Relaxed structures from a DFT study of Al substituting for Sc at the coincidence interface of Al3Sc(111) with two sheets of graphene

They can include metastable forms and reference structures, such as a clean host or a free molecule. Learned potentials proposed many of the starting structures, and made any amorphous part.

A slab (Al55C64Sc17), relaxed in r2SCAN+rVV10 with the first 44 atoms held:
136
Lattice="8.6554 4.9972 0 -8.6554 4.9972 0 0 0 32.02" pbc="T T F"
C -2.894 2.493 9.842
C 4.319 4.992 9.841
C 5.761 4.992 9.842
C 3.598 6.241 9.842
C 6.482 6.241 9.841
C 4.319 7.49 9.841
C -0.731 1.244 9.855
C 2.155 1.244 9.86
C -0.009 2.493 9.859
C 1.433 2.492 9.864
C 4.319 2.493 9.859
C -5.058 3.741 9.855
C -2.172 3.741 9.856
C -0.73 3.742 9.86
C 2.155 3.742 9.866
C 3.598 3.743 9.855
C 6.482 3.743 9.856
C -7.221 4.992 9.864
C -4.337 4.991 9.866
C -2.893 4.991 9.867
C -0.01 4.992 9.865
C 1.433 4.992 9.867
C 8.646 4.992 9.866
C -5.058 6.242 9.864
C -2.172 6.242 9.865
C -0.73 6.241 9.863
C 2.155 6.242 9.856
C -2.894 7.49 9.86
C -0.008 7.489 9.865
C 1.434 7.49 9.86
C -0.73 8.739 9.867
C 2.155 8.739 9.859
Al -2.2 2.061 13.476
Al 0.738 2.064 13.467
Al -6.503 4.604 13.467
Al -0.728 4.604 13.467
Al 5.04 4.607 13.476
Al -5.081 7.057 13.467
Al -2.149 7.057 13.467
Al 0.686 7.061 13.467
Al 3.625 7.058 13.476
Sc -3.615 4.575 13.609
Sc 2.155 4.575 13.609
Sc 7.925 4.575 13.609
C 0.038 0.139 6.488
C -2.126 1.389 6.486
C 0.759 1.388 6.488
C 2.202 1.389 6.488
C -4.289 2.638 6.486
C -1.405 2.638 6.487
C 0.038 2.638 6.487
C 2.923 2.638 6.488
C 4.366 2.638 6.487
C -6.453 3.887 6.487
C -3.569 3.887 6.487
C -2.126 3.887 6.487
C 0.759 3.887 6.488
C 2.202 3.887 6.488
C 5.086 3.887 6.486
C 6.53 3.887 6.487
C -5.733 5.136 6.488
C -4.29 5.137 6.488
C -1.405 5.136 6.488
C 0.038 5.137 6.488
C 2.923 5.136 6.487
C 4.366 5.137 6.486
C 7.25 5.136 6.487
C -3.569 6.385 6.488
C -2.126 6.386 6.488
C 0.759 6.386 6.487
C 2.202 6.386 6.487
C 5.086 6.386 6.485
C -1.405 7.635 6.487
C 0.038 7.635 6.488
C 2.923 7.635 6.486
C 0.759 8.884 6.488
Al 0.731 0.431 15.908
Al -3.618 2.889 15.915
Al 2.153 2.888 15.91
Al -5.08 5.426 15.909
Al -2.154 5.427 15.908
Al 0.69 5.427 15.908
Al 3.617 5.428 15.913
Al 6.46 5.426 15.914
Al -0.733 7.885 15.909
Sc -0.731 2.916 15.969
Sc 5.037 2.914 15.969
Sc 2.152 7.915 15.968
Al -0.735 1.253 18.306
Sc 2.151 1.253 18.299
Al -5.06 3.754 18.307
Al -2.181 3.755 18.306
Al 0.71 3.754 18.303
Al 3.589 3.753 18.306
Al 6.478 3.753 18.308
Al -3.62 6.249 18.303
Al 2.151 6.25 18.305
Sc -0.734 6.25 18.3
Sc 5.036 6.25 18.324
Al 0.703 8.752 18.301
Al -2.179 2.09 20.686
Al 0.711 2.087 20.662
Al 3.59 2.089 20.661
Al -6.506 4.592 20.663
Sc -3.622 4.584 20.677
Al -0.736 4.591 20.662
Sc 2.152 4.593 20.676
Al 5.034 4.587 20.688
Sc 7.915 4.591 20.676
Al -2.175 7.086 20.662
Al 0.703 7.085 20.661
Al 3.594 7.086 20.686
Sc -0.689 2.953 22.988
Sc -3.622 7.869 22.991
Sc 2.1 7.95 22.986
Al 0.673 0.43 23.058
Al -3.621 2.916 23.135
Al 2.166 2.954 23.058
Al -5.054 5.396 23.058
Al -2.191 5.394 23.058
Al 0.737 5.429 23.057
Al 3.597 5.431 23.135
Al 6.466 5.429 23.134
Al -0.756 7.952 23.056
Sc 2.147 1.267 25.355
Sc -0.74 6.265 25.353
Al -0.767 1.255 25.463
Al -5.047 3.744 25.464
Al -2.199 3.745 25.462
Al 0.75 3.792 25.519
Al 3.594 3.792 25.464
Al 6.469 3.795 25.459
Al -3.625 6.211 25.522
Al 2.176 6.253 25.457
Al 0.657 8.792 25.516
Al 5.035 6.259 25.578

A slab (Al55C64Sc17), relaxed in r2SCAN+rVV10 with the first 44 atoms held:
136
Lattice="8.6554 4.9972 0 -8.6554 4.9972 0 0 0 32.02" pbc="T T F"
C -2.894 2.493 9.842
C 4.319 4.992 9.841
C 5.761 4.992 9.842
C 3.598 6.241 9.842
C 6.482 6.241 9.841
C 4.319 7.49 9.841
C -0.731 1.244 9.855
C 2.155 1.244 9.86
C -0.009 2.493 9.859
C 1.433 2.492 9.864
C 4.319 2.493 9.859
C -5.058 3.741 9.855
C -2.172 3.741 9.856
C -0.73 3.742 9.86
C 2.155 3.742 9.866
C 3.598 3.743 9.855
C 6.482 3.743 9.856
C -7.221 4.992 9.864
C -4.337 4.991 9.866
C -2.893 4.991 9.867
C -0.01 4.992 9.865
C 1.433 4.992 9.867
C 8.646 4.992 9.866
C -5.058 6.242 9.864
C -2.172 6.242 9.865
C -0.73 6.241 9.863
C 2.155 6.242 9.856
C -2.894 7.49 9.86
C -0.008 7.489 9.865
C 1.434 7.49 9.86
C -0.73 8.739 9.867
C 2.155 8.739 9.859
Al -2.2 2.061 13.476
Al 0.738 2.064 13.467
Al -6.503 4.604 13.467
Al -0.728 4.604 13.467
Al 5.04 4.607 13.476
Al -5.081 7.057 13.467
Al -2.149 7.057 13.467
Al 0.686 7.061 13.467
Al 3.625 7.058 13.476
Sc -3.615 4.575 13.609
Sc 2.155 4.575 13.609
Sc 7.925 4.575 13.609
C 0.069 0.086 6.482
C -2.095 1.335 6.481
C 0.79 1.335 6.482
C 2.233 1.335 6.483
C -4.259 2.584 6.481
C -1.374 2.584 6.481
C 0.069 2.584 6.482
C 2.954 2.584 6.482
C 4.397 2.584 6.482
C -6.422 3.833 6.482
C -3.538 3.833 6.482
C -2.095 3.833 6.482
C 0.79 3.833 6.482
C 2.233 3.833 6.482
C 5.117 3.833 6.481
C 6.561 3.833 6.482
C -5.702 5.082 6.482
C -4.259 5.083 6.483
C -1.374 5.082 6.482
C 0.069 5.083 6.483
C 2.954 5.082 6.481
C 4.397 5.083 6.481
C 7.281 5.082 6.481
C -3.538 6.332 6.483
C -2.095 6.332 6.483
C 0.79 6.332 6.482
C 2.233 6.332 6.482
C 5.117 6.332 6.48
C -1.374 7.581 6.482
C 0.069 7.581 6.483
C 2.953 7.581 6.481
C 0.79 8.83 6.482
Al 0.734 0.429 15.91
Al -3.621 2.889 15.913
Al 2.153 2.888 15.907
Al -5.082 5.425 15.911
Al -2.154 5.427 15.905
Al 0.691 5.43 15.91
Al 3.614 5.43 15.912
Al 6.461 5.426 15.906
Al -0.73 7.885 15.912
Sc -0.732 2.916 15.973
Sc 5.038 2.916 15.975
Sc 2.152 7.914 16.009
Al -0.733 1.254 18.304
Sc 2.151 1.255 18.302
Al -5.063 3.752 18.331
Al -2.183 3.752 18.303
Al 0.708 3.755 18.305
Al 3.591 3.757 18.305
Al 6.48 3.752 18.306
Sc 5.038 6.249 18.303
Al -3.621 6.252 18.305
Sc -0.737 6.251 18.302
Al 2.15 6.253 18.329
Al 0.706 8.751 18.329
Al -2.188 2.097 20.669
Al 0.706 2.079 20.67
Al 3.594 2.08 20.671
Al -6.507 4.56 20.724
Sc -3.592 4.606 20.665
Al -0.726 4.591 20.671
Sc 2.148 4.557 20.663
Al 5.022 4.591 20.671
Sc 7.888 4.607 20.665
Al -2.169 7.095 20.67
Al 0.73 7.102 20.725
Al 3.571 7.101 20.725
Sc -0.741 2.929 23.002
Sc 5.033 2.929 23.003
Al -3.657 2.949 23.054
Al 2.147 2.975 23.063
Al -7.948 5.39 23.057
Al -5.072 5.392 23.056
Al -2.219 5.403 23.064
Al 0.73 5.448 23.053
Al 3.563 5.447 23.052
Al 6.51 5.405 23.063
Al -0.705 7.948 23.055
Al 2.146 7.928 23.114
Sc 2.143 1.315 25.362
Sc -0.778 6.249 25.361
Sc 5.065 6.249 25.361
Al -0.724 1.257 25.506
Al -5.074 3.766 25.466
Al -2.206 3.765 25.502
Al 0.71 3.792 25.496
Al 3.575 3.792 25.497
Al 6.494 3.766 25.506
Al -3.641 6.251 25.506
Al 2.143 6.276 25.467
Al 0.707 8.766 25.469

A slab (Al55C64Sc17), relaxed in r2SCAN+rVV10 with the first 44 atoms held:
136
Lattice="8.6554 4.9972 0 -8.6554 4.9972 0 0 0 32.02" pbc="T T F"
C -2.894 2.493 9.842
C 4.319 4.992 9.841
C 5.761 4.992 9.842
C 3.598 6.241 9.842
C 6.482 6.241 9.841
C 4.319 7.49 9.841
C -0.731 1.244 9.855
C 2.155 1.244 9.86
C -0.009 2.493 9.859
C 1.433 2.492 9.864
C 4.319 2.493 9.859
C -5.058 3.741 9.855
C -2.172 3.741 9.856
C -0.73 3.742 9.86
C 2.155 3.742 9.866
C 3.598 3.743 9.855
C 6.482 3.743 9.856
C -7.221 4.992 9.864
C -4.337 4.991 9.866
C -2.893 4.991 9.867
C -0.01 4.992 9.865
C 1.433 4.992 9.867
C 8.646 4.992 9.866
C -5.058 6.242 9.864
C -2.172 6.242 9.865
C -0.73 6.241 9.863
C 2.155 6.242 9.856
C -2.894 7.49 9.86
C -0.008 7.489 9.865
C 1.434 7.49 9.86
C -0.73 8.739 9.867
C 2.155 8.739 9.859
Al -2.2 2.061 13.476
Al 0.738 2.064 13.467
Al -6.503 4.604 13.467
Al -0.728 4.604 13.467
Al 5.04 4.607 13.476
Al -5.081 7.057 13.467
Al -2.149 7.057 13.467
Al 0.686 7.061 13.467
Al 3.625 7.058 13.476
Sc -3.615 4.575 13.609
Sc 2.155 4.575 13.609
Sc 7.925 4.575 13.609
Al -3.056 2.493 4.425
C 0.556 1.241 6.494
C 1.995 1.242 6.492
C -1.601 2.491 6.511
C -0.159 2.49 6.496
C 2.717 2.492 6.49
C 4.158 2.49 6.491
C -3.779 3.749 6.512
C -2.328 3.748 6.513
C 0.556 3.742 6.494
C 1.995 3.739 6.491
C 4.881 3.739 6.492
C 6.323 3.737 6.494
C -5.94 4.992 6.494
C -4.502 4.998 6.497
C -1.606 4.998 6.498
C -0.167 4.99 6.495
C 2.715 4.989 6.493
C 4.154 4.98 6.495
C 7.05 4.982 6.497
C 8.489 4.987 6.495
C -3.775 6.242 6.493
C -2.333 6.241 6.495
C 0.553 6.24 6.493
C 1.992 6.237 6.495
C 4.876 6.231 6.51
C 6.328 6.23 6.513
C -1.61 7.489 6.492
C -0.169 7.487 6.493
C 2.707 7.489 6.497
C 4.149 7.488 6.513
C 0.553 8.737 6.493
C 1.993 8.738 6.495
Al 0.732 0.433 15.908
Al -3.618 2.887 15.913
Al 2.154 2.888 15.91
Al -5.082 5.427 15.909
Al -2.152 5.427 15.909
Al 0.69 5.429 15.909
Al 3.618 5.428 15.911
Al 6.459 5.427 15.911
Al -0.735 7.886 15.91
Sc -0.732 2.917 15.97
Sc 5.038 2.915 15.97
Sc 2.152 7.914 15.969
Al -0.735 1.255 18.307
Sc 2.15 1.255 18.303
Al -5.061 3.754 18.307
Al -2.18 3.755 18.306
Al 0.709 3.756 18.305
Al 3.59 3.754 18.306
Al 6.478 3.753 18.307
Al -3.62 6.25 18.304
Sc -0.735 6.252 18.302
Al 2.15 6.252 18.307
Sc 5.035 6.252 18.31
Al 0.703 8.753 18.303
Al -2.18 2.09 20.674
Al 0.703 2.087 20.661
Al 3.591 2.096 20.659
Al -6.502 4.587 20.659
Sc -3.622 4.584 20.684
Al -0.741 4.588 20.659
Sc 2.153 4.593 20.683
Al 5.034 4.591 20.675
Sc 7.914 4.593 20.682
Al -2.177 7.093 20.658
Al 0.709 7.085 20.657
Al 3.595 7.087 20.675
Sc -0.725 2.936 22.986
Sc 5.032 2.911 22.987
Sc 2.132 7.933 22.985
Al 0.674 0.422 23.056
Al 2.154 2.958 23.054
Al -5.05 5.408 23.054
Al -2.2 5.406 23.053
Al 0.73 5.42 23.054
Al -0.747 7.956 23.053
Al -3.623 2.896 23.168
Al 3.616 5.442 23.165
Al 6.445 5.442 23.161
Sc 2.143 1.27 25.347
Sc -0.742 6.268 25.344
Al -0.711 1.202 25.406
Al -5.032 3.827 25.408
Al -2.22 3.829 25.409
Al 3.511 3.77 25.41
Al 2.112 6.201 25.405
Al -2.11 8.772 25.405
Al 0.696 3.766 25.516
Al -3.626 6.272 25.513
Al 0.705 8.762 25.516

A slab (Al54C64Sc18), relaxed in r2SCAN+rVV10 with the first 44 atoms held:
136
Lattice="8.6554 4.9972 0 -8.6554 4.9972 0 0 0 32.02" pbc="T T F"
C -2.894 2.493 9.842
C 4.319 4.992 9.841
C 5.761 4.992 9.842
C 3.598 6.241 9.842
C 6.482 6.241 9.841
C 4.319 7.49 9.841
C -0.731 1.244 9.855
C 2.155 1.244 9.86
C -0.009 2.493 9.859
C 1.433 2.492 9.864
C 4.319 2.493 9.859
C -5.058 3.741 9.855
C -2.172 3.741 9.856
C -0.73 3.742 9.86
C 2.155 3.742 9.866
C 3.598 3.743 9.855
C 6.482 3.743 9.856
C -7.221 4.992 9.864
C -4.337 4.991 9.866
C -2.893 4.991 9.867
C -0.01 4.992 9.865
C 1.433 4.992 9.867
C 8.646 4.992 9.866
C -5.058 6.242 9.864
C -2.172 6.242 9.865
C -0.73 6.241 9.863
C 2.155 6.242 9.856
C -2.894 7.49 9.86
C -0.008 7.489 9.865
C 1.434 7.49 9.86
C -0.73 8.739 9.867
C 2.155 8.739 9.859
Al -2.2 2.061 13.476
Al 0.738 2.064 13.467
Al -6.503 4.604 13.467
Al -0.728 4.604 13.467
Al 5.04 4.607 13.476
Al -5.081 7.057 13.467
Al -2.149 7.057 13.467
Al 0.686 7.061 13.467
Al 3.625 7.058 13.476
Sc -3.615 4.575 13.609
Sc 2.155 4.575 13.609
Sc 7.925 4.575 13.609
C 0.067 0.12 6.47
C -2.096 1.369 6.469
C 0.788 1.369 6.47
C 2.231 1.369 6.471
C -4.26 2.619 6.469
C -1.376 2.618 6.469
C 0.067 2.618 6.47
C 2.952 2.618 6.47
C 4.395 2.619 6.47
C -6.424 3.868 6.47
C -3.54 3.867 6.47
C -2.096 3.868 6.47
C 0.788 3.867 6.47
C 2.231 3.868 6.47
C 5.116 3.867 6.469
C 6.559 3.868 6.47
C -5.704 5.117 6.47
C -4.26 5.117 6.47
C -1.376 5.117 6.47
C 0.067 5.117 6.47
C 2.952 5.117 6.469
C 4.395 5.117 6.468
C 7.28 5.117 6.469
C -3.54 6.366 6.47
C -2.096 6.366 6.47
C 0.788 6.366 6.47
C 2.231 6.366 6.47
C 5.116 6.366 6.468
C -1.376 7.615 6.47
C 0.067 7.616 6.47
C 2.952 7.615 6.469
C 0.788 8.864 6.47
Al 0.732 0.431 15.909
Al -3.618 2.888 15.911
Al 2.152 2.887 15.91
Al -5.081 5.427 15.909
Al -2.153 5.428 15.909
Al 0.689 5.427 15.909
Al 3.617 5.428 15.91
Al 6.46 5.427 15.91
Al -0.733 7.884 15.91
Sc -0.732 2.916 15.972
Sc 5.038 2.915 15.972
Sc 2.152 7.913 15.972
Al -0.735 1.254 18.308
Sc 2.151 1.254 18.301
Al -5.062 3.753 18.309
Al -2.18 3.754 18.308
Al 0.708 3.753 18.309
Al 3.59 3.754 18.308
Al 6.478 3.753 18.309
Al -3.62 6.251 18.307
Sc -0.735 6.251 18.301
Al 2.15 6.251 18.308
Sc 5.036 6.251 18.302
Al 0.705 8.751 18.307
Al -2.179 2.09 20.669
Al 0.709 2.09 20.67
Al 3.591 2.09 20.669
Al -6.507 4.589 20.67
Sc -3.622 4.59 20.677
Al -0.737 4.589 20.67
Sc 2.148 4.59 20.677
Al 5.034 4.589 20.671
Sc 7.918 4.59 20.677
Al -2.177 7.087 20.67
Al 0.706 7.088 20.669
Al 3.594 7.087 20.671
Sc -0.738 2.927 23.008
Sc 5.032 2.927 23.008
Sc 2.147 7.925 23.008
Al 0.681 0.415 23.068
Al -3.623 2.957 23.067
Al 2.147 2.957 23.067
Al -5.045 5.413 23.068
Al -2.204 5.412 23.068
Al 0.726 5.413 23.068
Al 3.566 5.412 23.068
Al 6.496 5.413 23.068
Al -0.738 7.954 23.067
Sc 2.144 1.268 25.352
Sc -0.741 6.265 25.352
Sc 5.029 6.266 25.352
Al -0.74 1.243 25.521
Al -5.046 3.779 25.52
Al -2.206 3.779 25.52
Al 0.725 3.779 25.52
Al 3.564 3.779 25.52
Al 6.495 3.779 25.52
Al -3.626 6.24 25.521
Al 2.145 6.24 25.521
Al 0.679 8.776 25.52
